Relaxed structures: amorphous SiO2/HfO2 with an oxide layer of 75% Cs and 25% Rb

Each slab has the added oxide between SiO2 below and HfO2 above. Learned potentials melted, quenched and relaxed it. DFT then relaxed only its middle, for up to 12 steps.

A slab (Cs6Hf24O100Rb2Si24), relaxed in r2SCAN:
156
Lattice="10.5 0 0 0 10.5 0 0 0 30" pbc="T T F"
O 3.55 8.438 5.1
O 6.117 7.909 5.162
O 8.722 7.001 5.333
O 0.806 8.001 5.295
O 2.307 5.9 5.541
Si 2.321 7.546 5.722
O 5.354 0.035 5.759
O 6.654 5.325 5.803
Si 4.986 8.916 5.787
Si 7.18 6.887 5.892
O 6.625 2.439 6.164
Si 10.06 7.42 6.199
O 7.717 10.283 6.628
Si 6.469 0.862 6.684
O 0.992 3.598 6.735
Si 6.401 3.985 6.745
Si 1.484 5.181 6.79
O 0.138 6.085 6.96
O 4.889 4.062 7.315
O 2.421 7.739 7.337
O 9.618 8.591 7.251
O 7.299 7.582 7.378
O 4.834 8.659 7.393
Si 8.091 9.01 7.615
O 7.447 4.266 7.944
O 2.571 5.163 8.016
Si 1.266 2.675 8.07
O 0.709 1.144 8.183
Si 3.432 8.661 8.187
O 2.777 10.134 8.18
O 6.251 1.048 8.309
O 2.889 2.609 8.261
Si 3.678 4.028 8.381
O 9.39 5.831 9.061
O 7.823 9.629 9.12
Si 1.433 10.479 9.052
Si 7.978 5.063 9.208
O 0.582 3.582 9.293
O 0.263 9.391 9.422
Si 7.301 0.661 9.482
O 8.374 1.892 9.563
O 3.69 7.949 9.652
O 4.323 4.256 9.819
O 6.686 5.799 9.793
Si 10.222 4.74 10.024
O 8.686 4.113 10.423
Si 5.574 4.901 10.613
O 1.753 0.168 10.683
O 6.728 1.021 10.962
Si 7.683 2.494 11.011
Si 0.424 9.68 11.055
O 6.412 3.627 11.206
O 0.445 5.546 11.159
Si 3.904 7.398 11.214
O 4.928 6.097 11.469
O 9.809 0.07 11.785
O 2.544 6.813 11.81
O 0.444 8.245 11.767
O 4.533 8.603 12.041
Cs 7.665 8.309 12.068
Si 0.977 6.728 12.216
O 8.637 2.377 12.3
Si 9.444 1.132 13.042
Cs 3.184 1.593 13.276
O 5.789 10.193 13.562
O 0.529 6.386 13.666
Si 4.781 8.863 13.704
O 8.294 0.302 13.884
O 0.167 1.571 13.906
Cs 6.891 5.059 14.043
O 5.638 7.679 14.339
Si 6.768 0.63 14.435
O 6.363 2.184 14.378
O 3.431 9.345 14.385
Rb 1.479 8.056 15.577
Cs 0.171 4.238 15.944
O 5.135 4.021 15.996
O 6.694 0.381 16.052
Hf 6.19 2.409 16.543
Cs 9.722 0.493 16.704
Rb 4.765 9.059 16.815
O 7.834 3.197 17.073
O 3.08 6.64 17.322
O 2.648 3.603 17.401
Hf 4.077 4.923 17.419
Cs 7.575 6.973 17.579
O 5.759 2.132 18.51
O 5.862 4.9 18.625
O 0.955 8.717 18.891
O 0.808 1.578 19.008
O 8.754 4.956 19.01
O 0.991 5.207 18.988
O 8.534 9.222 19.018
O 3.302 1.484 19.085
Hf 7.432 3.474 19.185
O 3.5 8.774 19.158
O 8.302 1.419 19.272
Hf 2.233 6.914 19.3
Hf 2.114 3.33 19.356
O 3.452 5.112 19.408
Hf 2.113 10.38 19.591
Si 7.774 10.433 19.768
O 6.171 10.299 20.091
O 5.975 7.073 20.283
Hf 4.797 1.762 20.413
Hf 10.036 5.224 20.508
Hf 10.04 1.735 20.626
Hf 5.075 5.291 20.568
Hf 4.837 8.623 20.648
Hf 10.022 8.564 20.552
O 0.79 6.976 20.745
O 0.674 3.416 20.805
O 6.036 3.445 20.75
O 0.681 10.38 20.945
O 3.449 3.209 20.991
O 8.694 3.352 21
O 3.518 6.985 21.041
O 8.827 6.961 21.04
O 8.663 10.397 21.142
O 3.6 10.451 21.082
O 4.673 1.669 22.709
O 9.922 1.666 22.708
O 4.674 5.157 22.708
O 9.922 5.163 22.707
O 4.676 8.658 22.703
O 9.929 8.66 22.707
O 2.143 1.661 22.899
O 7.394 1.663 22.902
O 2.144 5.16 22.899
O 7.395 5.161 22.904
O 2.149 8.661 22.906
O 7.399 8.659 22.896
Hf 3.264 3.412 23.19
Hf 8.512 3.412 23.19
Hf 3.263 6.91 23.186
Hf 8.515 6.91 23.19
Hf 3.26 10.413 23.189
Hf 8.512 10.413 23.184
Hf 0.674 1.661 24.293
Hf 5.925 1.661 24.295
Hf 0.677 5.16 24.293
Hf 5.926 5.159 24.296
Hf 0.676 8.66 24.295
Hf 5.928 8.659 24.288
O 1.824 3.409 24.716
O 4.63 3.418 24.669
O 7.074 3.408 24.72
O 9.881 3.418 24.666
O 1.825 6.909 24.716
O 4.633 6.911 24.658
O 7.075 6.913 24.716
O 9.883 6.913 24.665
O 1.819 10.413 24.717
O 4.629 10.413 24.659
O 7.07 10.408 24.709
O 9.877 10.415 24.661

A slab (Cs6Hf24O100Rb2Si24), relaxed in r2SCAN:
156
Lattice="10.5 0 0 0 10.5 0 0 0 30" pbc="T T F"
O 10.174 3.996 5.122
O 0.719 6.55 5.19
O 10.313 9.225 5.283
O 7.575 3.194 5.424
O 9.475 1.37 5.513
O 2.319 4.42 5.501
O 6.128 1.006 5.6
Si 9.132 2.937 5.831
O 4.923 3.544 5.775
Si 0.816 5 5.755
Si 0.765 8.012 5.894
O 4.152 6.164 6.043
O 2.261 8.677 5.954
Si 6.217 2.586 6.101
Si 10.264 0.127 6.167
O 5.412 8.695 6.177
Si 3.755 4.588 6.274
O 3.888 0.28 6.354
O 1.303 0.606 6.383
Si 5.433 10.312 6.495
Si 2.505 10.096 6.756
Si 4.936 7.294 6.919
O 9.269 3.171 7.435
O 0.504 5.069 7.353
O 6.242 6.45 7.367
O 0.287 7.834 7.438
O 9.679 10.195 7.63
O 6.409 2.52 7.727
O 3.454 4.271 7.837
O 8.171 8.088 7.788
O 6.099 10.469 7.977
Si 9.75 4.507 8.22
O 4.032 7.667 8.224
Si 9.619 8.668 8.188
O 8.523 5.543 8.346
O 2.544 9.824 8.348
Si 7.463 6.754 8.359
Si 6.594 1.3 8.788
Si 3.232 8.644 9.224
O 8.141 1.098 9.311
Si 3.236 4.14 9.405
O 2.211 2.819 9.713
O 10.248 4.106 9.69
O 9.819 8.517 9.768
O 6.999 7.096 9.867
O 5.777 1.655 10.13
O 4.683 4.285 10.091
O 2.307 5.255 10.152
O 2.061 8 10.161
O 4.343 9.138 10.306
Si 0.755 3.103 10.452
O 10.388 1.748 10.721
Si 8.832 1.206 10.776
O 4.436 6.561 11.204
Si 9.546 8.773 11.326
Si 7.041 7.113 11.485
O 8.917 10.243 11.499
Si 5.055 4.892 11.619
Si 4.536 8.116 11.574
Si 6.179 1.986 11.717
O 7.872 2.096 11.721
Si 2.189 5.067 11.778
Si 1.817 7.911 11.769
O 1.137 3.783 11.908
O 8.547 7.626 11.933
O 6.572 5.66 12.012
O 6.058 8.283 12.13
O 0.476 8.768 12.117
Rb 3.032 1.123 12.231
O 5.671 3.438 12.188
O 1.489 6.421 12.313
O 3.578 4.678 12.49
O 3.184 8.492 12.492
O 5.609 0.844 12.623
Cs 9.235 4.152 14.148
Cs 7.394 10.165 14.288
O 0.975 4.614 16.127
O 9.057 2.873 16.761
O 6.259 10.08 16.758
Cs 2.557 0.001 16.915
Cs 4.04 3.528 17.03
Cs 2.632 6.812 17.273
Cs 7.674 6.932 17.464
Rb 9.313 10.343 17.476
Hf 0.272 3.77 17.647
O 1.439 2.243 18.206
Hf 7.903 3.019 18.426
O 6.397 4.345 18.408
O 0.958 8.842 18.398
O 9.151 4.698 18.599
Hf 5.759 10.255 18.566
O 4.498 1.346 18.737
O 4.073 8.998 18.676
O 7.191 1.2 19.083
O 9.594 1.846 19.247
O 1.074 4.926 19.324
O 4.064 5.13 19.548
O 6.356 8.535 19.589
O 9.19 8.474 19.649
Hf 0.985 1.779 20.143
Hf 0.655 8.639 20.225
Hf 5.998 4.857 20.347
O 2.33 0.326 20.351
O 7.812 3.447 20.543
O 2.449 7.361 20.52
Hf 4.254 8.376 20.52
Hf 3.971 1.541 20.63
Hf 9.454 5.003 20.586
O 7.708 6.118 20.561
Hf 2.51 5.142 20.658
O 2.511 3.03 20.752
Hf 8.428 1.323 20.851
Hf 7.786 8.246 20.93
O 10.361 0.037 21.074
O 4.897 10.252 21.137
O 5.222 3.182 21.189
O 10.381 3.249 21.242
O 5.261 6.73 21.214
O 10.444 6.709 21.179
O 7.574 10.185 21.342
O 3.838 1.514 22.8
O 9.089 1.516 22.804
O 3.829 5 22.803
O 9.079 5 22.805
O 3.837 8.503 22.802
O 9.088 8.503 22.803
O 1.112 1.505 22.994
O 6.363 1.509 22.997
O 1.106 5.002 22.999
O 6.355 5.008 23.004
O 1.113 8.5 22.991
O 6.359 8.505 22.998
Hf 5.242 3.256 23.29
Hf 10.489 3.252 23.29
Hf 5.242 6.755 23.29
Hf 10.494 6.751 23.287
Hf -0.001 10.252 23.285
Hf 5.248 10.258 23.286
Hf 2.58 1.505 24.382
Hf 7.831 1.508 24.387
Hf 2.575 5 24.386
Hf 7.826 5.005 24.39
Hf 2.579 8.501 24.382
Hf 7.829 8.505 24.384
O 1.425 3.252 24.816
O 3.866 3.254 24.76
O 6.675 3.256 24.819
O 9.116 3.256 24.765
O 1.427 6.753 24.815
O 3.867 6.753 24.757
O 6.678 6.76 24.82
O 9.119 6.753 24.755
O 1.431 10.251 24.809
O 3.87 10.257 24.751
O 6.682 10.256 24.812
O 9.122 10.257 24.751

A slab (Cs6Hf24O100Rb2Si24), relaxed in r2SCAN:
156
Lattice="10.5 0 0 0 10.5 0 0 0 30" pbc="T T F"
O 3.506 0.895 5.061
O 6.03 0.002 5.188
O 0.724 1.404 5.212
O 8.492 1.073 5.289
O 3.828 8.836 5.5
Si 4.524 10.298 5.724
Si 2.151 1.126 5.944
Si 7.138 0.727 6.134
Si 9.848 1.529 6.069
O 7.426 4.479 6.117
O 1.508 7.546 6.062
O 4.62 3.964 6.173
O 1.972 4.996 6.27
O 9.909 5.659 6.352
O 9.697 3.078 6.475
Si 2.565 8.672 6.544
O 6.497 2.115 6.705
Si 0.924 6.165 6.736
O 1.912 10.171 6.666
O 2.488 2.455 6.84
Si 6.124 3.7 6.776
Si 3.104 3.962 6.841
Si 8.919 4.444 6.823
O 7.571 10.186 7.318
O 4.598 0.019 7.362
O 9.974 0.565 7.382
O 3.237 8.404 8.019
Si 8.942 10.105 8.2
O 6.092 4.233 8.32
O 3.309 4.565 8.306
O 0.801 6.593 8.305
O 8.658 4.427 8.442
O 9.435 8.549 8.434
Si 4.135 9.627 8.647
O 5.434 8.883 9.245
Si 7.244 4.984 9.254
Si 10.358 7.344 9.409
O 8.659 0.458 9.523
O 7.046 6.678 9.473
O 3.306 0.102 9.601
Si 3.298 4.358 9.878
O 4.243 3.075 10.239
Si 6.364 8.014 10.232
O 1.75 4.235 10.339
O 10.06 5.928 10.35
O 3.972 5.694 10.462
O 0.402 8.402 10.518
O 6.125 1.032 10.58
Si 7.592 0.33 10.736
O 1.193 1.27 10.725
O 7.097 4.427 10.755
O 7.386 9.183 10.871
Si 2.608 0.475 11.002
Si 5.021 2.069 11.246
Si 0.401 4.663 11.152
Si 10.215 1.443 11.512
O 10.217 3.135 11.518
O 5.444 7.58 11.492
O 8.531 1.246 11.737
O 2.316 9.616 11.82
O 3.754 1.24 11.883
Si 4.422 6.361 11.86
Si 0.797 9.06 11.972
Si 6.618 4.314 12.35
O 10.427 10.429 12.334
O 5.831 2.835 12.402
O 0.866 5.334 12.537
O 3.108 6.842 12.637
O 5.324 5.306 12.676
O 0.759 7.928 13.112
O 7.737 4.477 13.409
Si 1.651 6.518 13.392
Cs 7.998 7.455 14.195
Rb 7.816 2.001 14.5
O 1.847 6.104 14.872
Cs 3.488 3.346 14.977
Cs 3.92 9.922 15.073
O 5.698 1.652 15.892
Cs 10.279 4.182 16.22
O 1.906 1.31 16.386
O 5.835 8.305 16.493
O 8.903 6.835 16.586
Cs 9.836 10.261 16.71
Cs 6.283 5.386 16.798
Rb 2.656 6.995 17.304
Hf 5.855 1.706 17.811
O 4.048 2.786 18.104
Hf 2.403 1.492 18.209
O 7.257 3.066 18.192
Hf 6.108 8.916 18.243
O 4.379 0.025 18.336
O 7.161 0.228 18.311
O 0.451 8.394 18.302
O 0.461 5.597 18.381
Hf 9.346 6.978 18.45
O 1.118 2.868 18.983
O 7.97 8.517 19.038
O 4.443 5.222 19.138
O 8.191 5.422 19.112
O 1.063 0.32 19.319
O 4.895 7.935 19.461
O 5.634 1.764 20.049
Hf 7.924 3.734 19.962
O 8.989 1.692 20.077
Hf 4.351 3.384 20.084
O 2.284 6.998 20.155
Hf 0.948 8.709 20.15
Hf 8.015 10.367 20.227
Hf 0.873 5.403 20.259
Hf 4.365 0.153 20.432
O 3.041 1.742 20.419
Hf 0.477 1.838 20.521
Hf 4.129 6.505 20.518
O 10.251 7.042 20.486
O 9.918 3.964 20.863
O 6.163 4.179 20.887
O 2.735 4.456 20.927
O 2.771 9.477 20.923
O 9.76 9.675 20.907
O 6.204 9.761 20.878
O 0.965 0.405 22.521
O 4.46 0.403 22.525
O 7.963 0.404 22.527
O 0.966 5.654 22.518
O 4.451 5.655 22.518
O 7.956 5.653 22.514
O 0.965 3.127 22.72
O 4.463 3.127 22.718
O 7.967 3.128 22.715
O 0.959 8.379 22.713
O 4.458 8.378 22.719
O 7.96 8.378 22.71
Hf 2.713 4.245 23.006
Hf 6.213 4.244 23
Hf 9.716 4.242 23.002
Hf 2.709 9.495 23.006
Hf 6.21 9.495 23.009
Hf 9.711 9.495 23.005
Hf 0.965 1.656 24.109
Hf 4.464 1.658 24.109
Hf 7.966 1.661 24.109
Hf 0.959 6.909 24.103
Hf 4.456 6.906 24.103
Hf 7.958 6.908 24.098
O 2.712 0.364 24.481
O 6.213 0.365 24.482
O 9.718 0.365 24.479
O 2.716 2.807 24.536
O 6.217 2.808 24.529
O 9.714 2.808 24.536
O 2.71 5.615 24.48
O 6.206 5.615 24.468
O 9.71 5.617 24.469
O 2.705 8.058 24.533
O 6.211 8.055 24.531
O 9.706 8.057 24.53

A slab (Cs6Hf24O100Rb2Si24), relaxed in r2SCAN:
156
Lattice="10.5 0 0 0 10.5 0 0 0 30" pbc="T T F"
O 3.889 1.062 5.238
O 4.682 3.587 5.153
O 5.248 6.187 5.231
O 7.399 4.626 5.266
O 4.439 8.883 5.328
O 2.062 2.992 5.59
Si 5.783 4.693 5.649
O 0.279 1.008 5.67
O 9.86 3.636 5.842
Si 3.622 2.554 5.877
O 8.658 9.953 5.926
O 9.553 6.292 6
Si 5.192 7.603 6.026
Si 4.602 10.347 6.035
O 6.201 0.14 6.202
Si 0.587 2.57 6.162
Si 8.778 4.847 6.166
O 6.732 8.081 6.303
O 0.325 8.695 6.437
Si 10.162 10.208 6.468
Si 7.301 9.563 6.705
Si 10.303 7.266 7.091
O 5.727 4.439 7.241
O 4.367 7.405 7.396
O 3.867 2.398 7.496
O 4.069 10.345 7.58
O 8.222 4.952 7.713
O 1.017 6.368 7.707
O 0.714 2.523 7.778
O 10.142 0.188 8.022
O 9.318 7.638 8.335
O 7.586 9.566 8.308
Si 6.739 4.906 8.399
Si 4.22 1.172 8.522
Si 10.347 1.604 8.789
Si 4.479 6.776 8.869
O 8.908 2.288 9.017
O 3.246 5.7 9.04
Si 1.64 5.987 9.111
O 5.919 6.114 9.065
O 5.622 1.141 9.34
Si 8.51 8.637 9.315
O 0.797 4.699 9.598
O 3.073 1.413 9.665
O 7.052 3.99 9.721
O 4.238 7.899 10.023
O 0.537 1.301 10.188
O 1.354 7.181 10.163
O 7.46 7.742 10.176
Si 8.22 3.001 10.289
O 9.426 9.337 10.461
Si 1.963 1.663 10.82
Si 6.14 0.92 10.89
Si 0.474 4.247 11.114
O 7.398 1.916 11.167
O 9.426 3.712 11.17
O 6.53 9.899 11.245
O 1.691 3.187 11.423
Si 6.972 8.36 11.592
Si 4.164 7.976 11.654
Si 1.325 7.016 11.778
O 4.939 1.361 11.883
O 2.364 0.854 12.119
O 0.742 5.509 12.11
O 5.669 7.508 12.141
Si 9.614 9.21 12.143
O 2.938 7.014 12.202
O 3.943 9.426 12.238
O 0.396 8.146 12.401
Rb 4.261 4.193 12.517
O 8.233 8.331 12.587
Si 3.826 0.469 12.774
O 9.748 0.007 12.972
O 3.933 0.79 14.289
Cs 0.972 1.639 14.752
Cs 7.768 0.881 15.577
Cs 7.79 5.09 15.776
O 1.669 3.927 16.184
Cs 0.425 8.412 16.193
Cs 4.266 4.874 16.276
Cs 4.664 9.382 16.475
O 6.234 7.131 17.046
O 2.876 7.305 16.998
O 9.781 2.451 17.103
O 6.312 2.485 17.279
O 9.979 5.975 17.35
Hf 0.363 4.184 17.505
Rb 2.874 1.823 18.072
O 0.791 0.107 18.68
O 8.066 0.297 18.741
Hf 2.738 6.971 18.843
O 4.929 0.516 18.886
Hf 9.805 1.453 18.923
O 1.446 5.333 18.902
O 7.933 5.517 18.948
Hf 6.472 6.96 18.916
O 8.253 8.089 18.898
Hf 6.533 1.748 19.02
O 4.58 5.915 18.985
O 0.919 7.935 19.031
O 0.561 3.016 19.307
Hf 9.751 6.847 19.313
O 8.394 2.684 19.767
O 3.19 8.643 19.864
O 6.019 3.374 20.157
O 6.129 8.576 20.161
O 3.109 3.324 20.335
Hf 8.065 9.546 20.434
Hf 1.084 9.589 20.384
Hf 4.579 9.959 20.509
Hf 1.42 4.271 20.604
Hf 7.866 4.381 20.562
Hf 4.553 4.664 20.577
O 9.794 8.404 20.814
O 9.86 0.469 20.874
O 9.822 5.421 20.857
O 2.749 0.357 21.017
O 6.461 0.497 21.017
O 2.798 5.833 21.03
O 6.342 5.785 21.03
O 1.083 4.55 22.641
O 4.582 4.55 22.641
O 8.077 4.551 22.644
O 1.093 9.8 22.638
O 4.594 9.799 22.642
O 8.088 9.802 22.638
O 1.085 1.829 22.831
O 4.587 1.828 22.838
O 8.086 1.832 22.835
O 1.087 7.078 22.835
O 4.589 7.079 22.837
O 8.088 7.079 22.836
Hf 2.836 0.715 23.121
Hf 6.337 0.715 23.124
Hf 9.835 0.717 23.117
Hf 2.837 5.966 23.122
Hf 6.336 5.964 23.125
Hf 9.836 5.965 23.124
Hf 1.083 3.301 24.224
Hf 4.583 3.303 24.227
Hf 8.083 3.301 24.228
Hf 1.09 8.553 24.223
Hf 4.591 8.552 24.228
Hf 8.09 8.552 24.225
O 2.831 2.157 24.647
O 9.835 2.154 24.648
O 2.832 4.6 24.599
O 6.326 4.597 24.602
O 9.828 4.597 24.598
O 2.838 7.409 24.647
O 6.342 9.848 24.6
O 9.839 9.848 24.59
O 2.841 9.851 24.599
O 6.335 2.155 24.652
O 6.34 7.405 24.653
O 9.84 7.406 24.651

A slab (Cs6Hf24O100Rb2Si24), relaxed in r2SCAN:
156
Lattice="10.5 0 0 0 10.5 0 0 0 30" pbc="T T F"
O 6.951 3.549 5.125
O 6.337 0.711 5.195
O 4.456 2.57 5.496
O 8.089 6.135 5.451
O 9.718 8.455 5.508
Si 6.037 2.273 5.636
O 7.079 8.586 5.677
O 1.895 8.942 5.659
O 0.237 0.528 5.802
Si 8.378 7.651 6.043
O 2.039 2.406 6.132
Si 7.242 4.876 6.097
Si 0.393 9.435 6.101
Si 6.135 9.835 6.116
O 3.613 6.975 6.186
O 4.548 9.423 6.166
O 5.799 5.492 6.491
Si 3.227 8.515 6.514
O 9.952 2.892 6.623
Si 0.662 1.818 6.708
Si 3.451 2.865 6.751
O 3.433 4.455 7.033
Si 4.321 5.8 7.057
O 6.229 2.314 7.234
O 8.01 4.345 7.442
O 8.595 7.397 7.63
O 6.647 10.227 7.614
O 0.296 9.447 7.714
Si 8.977 3.139 7.906
O 2.76 8.645 8.088
Si 6.831 1.205 8.235
O 3.767 2.085 8.169
O 0.946 1.65 8.319
O 8.358 1.677 8.337
O 4.397 6.359 8.553
Si 1.286 8.733 8.775
O 0.512 7.299 8.952
Si 9.362 7.345 9.054
O 9.832 3.483 9.234
O 5.962 1.481 9.571
Si 4.492 2.255 9.617
Si 0.504 2.438 9.668
O 4.644 3.866 9.771
O 8.922 6.007 9.84
Si 4.307 5.446 9.948
O 8.94 8.629 9.954
O 1.464 9.582 10.126
O 1.653 3.341 10.343
Cs 5.329 8.989 10.41
O 2.782 5.663 10.5
O 0.017 1.295 10.695
O 3.737 1.483 10.787
O 5.5 6.005 10.913
Si 0.796 0 11.306
Si 1.757 4.649 11.313
Si 9.195 5.76 11.428
O 0.205 5.114 11.623
Si 8.889 8.734 11.619
O 7.857 4.931 11.957
O 9.242 7.207 12.145
O 10.213 9.606 12.081
O 7.57 9.344 12.162
O 1.911 0.502 12.334
Si 3.528 0.884 12.342
Si 6.255 5.412 12.293
O 5.3 4.151 12.727
O 2.531 4.356 12.685
O 4.4 10.161 12.746
Cs 7.684 1.622 13.168
O 3.744 2.154 13.327
Si 3.847 3.766 13.533
Cs 1.286 8.503 14.503
Rb 7.191 8.449 14.762
O 3.832 4.212 15.017
O 9.267 6.998 15.625
O 8.975 1.628 15.7
Cs 0.39 4.31 15.938
Cs 4.633 1.24 16.282
Cs 4.413 6.509 16.548
O 9.845 9.663 16.519
Si 8.829 0.441 16.761
O 7.29 10.313 16.846
O 1.268 6.989 17.158
Hf 9.866 7.686 17.302
Rb 7.52 3.476 17.697
O 8.857 0.999 18.348
O 8.945 6.038 18.432
O 5.992 1.422 18.81
O 3.254 1.607 18.818
O 3.245 5.024 18.766
O 6.001 5.468 18.763
O 8.489 8.561 18.753
O 3.131 8.709 18.784
O 0.81 1.663 18.919
O 5.952 8.56 18.875
O 0.787 4.958 18.956
O 0.608 8.698 18.969
Hf 7.17 10.318 19.043
Hf 1.945 6.818 19.127
Hf 7.236 6.943 19.322
Hf 2.011 10.396 19.338
Hf 2.069 3.34 19.379
O 8.819 3.409 20.103
Hf 9.785 1.657 20.271
Hf 4.702 5.109 20.308
Hf 9.81 5.143 20.321
Hf 4.733 1.635 20.357
Hf 4.538 8.627 20.375
O 3.486 6.852 20.506
Hf 9.757 8.685 20.468
O 8.617 10.422 20.58
O 3.484 3.365 20.732
O 3.426 10.387 20.712
O 5.904 3.38 20.849
O 0.707 6.869 20.785
O 8.634 6.874 20.801
O 5.946 10.325 20.83
O 0.727 3.33 20.909
O 5.947 6.89 20.916
O 0.68 10.382 20.873
O 4.79 1.623 22.516
O 10.042 1.622 22.509
O 4.791 5.122 22.517
O 10.042 5.123 22.511
O 4.792 8.621 22.516
O 10.042 8.622 22.512
O 2.069 1.617 22.711
O 7.317 1.618 22.712
O 2.069 5.118 22.71
O 7.318 5.118 22.711
O 2.07 8.618 22.708
O 7.319 8.617 22.712
Hf 0.956 3.368 22.994
Hf 6.205 3.368 23
Hf 0.956 6.867 22.994
Hf 6.205 6.867 23
Hf 0.957 10.367 22.995
Hf 6.206 10.366 23.001
Hf 3.542 1.616 24.101
Hf 8.794 1.617 24.095
Hf 3.541 5.117 24.1
Hf 8.793 5.117 24.096
Hf 3.541 8.616 24.099
Hf 8.794 8.616 24.098
O 2.396 3.368 24.522
O 4.838 3.369 24.474
O 7.649 3.368 24.522
O 10.089 3.369 24.466
O 2.396 6.867 24.521
O 4.837 6.87 24.474
O 7.648 6.867 24.525
O 10.09 6.87 24.468
O 2.397 10.367 24.523
O 4.837 10.369 24.473
O 7.649 10.367 24.523
O 10.089 10.371 24.468

A slab (Cs6Hf24O100Rb2Si24), relaxed in r2SCAN:
156
Lattice="10.5 0 0 0 10.5 0 0 0 30" pbc="T T F"
O 7.549 8.555 5.15
O 9.002 6.321 5.331
O 10.416 8.448 5.287
O 5.518 10.246 5.494
O 6.22 2.295 5.682
Si 8.935 7.883 5.691
O 3.552 1.296 5.792
O 8.865 1.651 5.875
O 2.024 6.709 5.944
O 2.268 9.375 5.903
O 0.997 1.225 6.02
O 8.237 4.099 6.141
O 0.493 4.634 6.09
Si 5.123 1.172 6.172
Si 1.264 8.144 6.191
Si 6.49 9.203 6.229
Si 2.34 0.419 6.426
Si 7.66 2.62 6.394
Si 9.44 5.14 6.36
Si 10.136 1.412 6.845
Si 1.809 5.321 6.81
O 3.163 4.462 7.112
O 5.609 8.139 7.084
O 8.773 8.165 7.3
O 7.305 10.165 7.277
O 9.89 0.076 7.723
O 0.75 8.021 7.74
O 5.156 1.197 7.81
O 9.471 5.821 7.837
O 10.246 2.674 7.873
O 2.434 0.303 8.036
O 7.465 2.416 7.998
Si 8.641 9.618 8.002
O 1.423 5.681 8.363
O 5.323 3.706 8.51
Si 4.047 4.688 8.504
O 4.529 6.225 8.516
Si 0.167 6.698 8.536
Si 5.025 7.752 8.56
Si 6.013 2.256 8.707
O 3.753 8.69 8.977
Si 2.832 9.955 9.32
Si 10.361 2.399 9.527
O 8.617 9.258 9.523
O 6.101 7.976 9.742
O 3.243 4.29 9.834
O 9.435 1.12 10.045
O 10.175 7.202 10.015
O 1.401 9.578 9.996
O 1.176 1.566 10.144
O 6.123 1.94 10.262
O 10.177 3.771 10.309
O 3.639 0.386 10.374
Si 0.264 0.175 10.482
Si 9.251 8.383 10.709
Cs 7.076 4.905 11.034
O 6.753 10.127 11.24
Si 6.413 8.53 11.297
Si 3.13 4.406 11.449
O 7.975 7.847 11.52
O 10.079 9.566 11.54
Si 6.455 1.147 11.699
Si 3.527 1.122 11.775
O 1.6 4.882 11.769
O 3.008 2.734 11.913
Si 0.094 4.2 11.873
O 4.266 5.052 12.277
O 5.436 8.114 12.429
O 4.955 1.082 12.472
O 9.476 5.043 12.519
O 7.404 1.927 12.656
O 0.462 2.757 12.695
O 2.268 0.688 12.75
Cs 2.196 7.617 13.027
Si 1.907 2.275 13.245
Rb 7.571 6.98 14.209
Cs 9.348 0.504 14.311
Rb 5.556 3.542 14.55
O 2.396 2.667 14.655
O 0.018 6.745 14.886
Cs 9.808 4.009 15.263
Cs 4.419 10.074 15.329
O 7.261 5.178 16.001
O 8.479 8.948 16.108
O 1.522 8.977 16.137
Hf 10.267 7.904 16.299
Cs 2.595 5.355 16.468
O 8.893 6.996 17.691
O 6.09 0.121 17.813
O 3.283 0.271 17.909
O 0.961 3.461 17.859
O 8.649 3.538 17.878
Hf 7.446 5.355 17.872
O 6.261 7.259 17.896
O 0.707 0.278 18.006
O 8.547 0.354 17.997
O 6.059 3.58 17.974
O 0.921 7.311 17.954
Hf 7.606 8.931 17.957
Hf 1.967 9.125 18.142
Hf 1.97 1.867 18.373
Hf 7.47 1.978 18.477
O 3.889 5.516 18.978
O 3.725 8.623 19.047
Hf 4.842 0.103 19.343
O 3.635 2.289 19.357
Hf 10.104 3.759 19.449
Hf 4.853 3.872 19.53
Hf 10.11 6.988 19.496
Hf 5.018 7.134 19.491
O 8.923 8.833 19.482
Hf 9.905 0.172 19.557
O 8.88 5.375 19.56
O 8.884 1.996 19.891
O 0.942 9.039 19.947
O 6.135 9.003 19.929
O 6.113 1.81 19.968
O 0.909 1.888 20.012
O 0.851 5.394 20.004
O 6.244 5.442 19.971
O 4.991 0.184 21.623
O 10.242 0.183 21.614
O 4.986 3.687 21.625
O 10.238 3.691 21.615
O 4.988 7.184 21.624
O 10.239 7.183 21.614
O 2.269 0.18 21.814
O 7.516 0.182 21.815
O 2.266 3.679 21.817
O 7.513 3.683 21.82
O 2.266 7.179 21.819
O 7.515 7.182 21.82
Hf 1.156 1.928 22.099
Hf 6.403 1.931 22.108
Hf 1.153 5.429 22.102
Hf 6.401 5.433 22.11
Hf 1.156 8.928 22.099
Hf 6.404 8.932 22.108
Hf 3.739 0.178 23.206
Hf 8.992 0.18 23.2
Hf 3.737 3.678 23.209
Hf 8.991 3.682 23.202
Hf 3.738 7.178 23.209
Hf 8.992 7.18 23.203
O 2.592 1.927 23.63
O 5.034 1.932 23.58
O 7.847 1.931 23.63
O 10.286 1.934 23.569
O 2.591 5.427 23.632
O 5.032 5.433 23.583
O 7.844 5.432 23.633
O 10.285 5.434 23.576
O 2.592 8.93 23.63
O 5.034 8.931 23.58
O 7.846 8.933 23.631
O 10.286 8.931 23.571
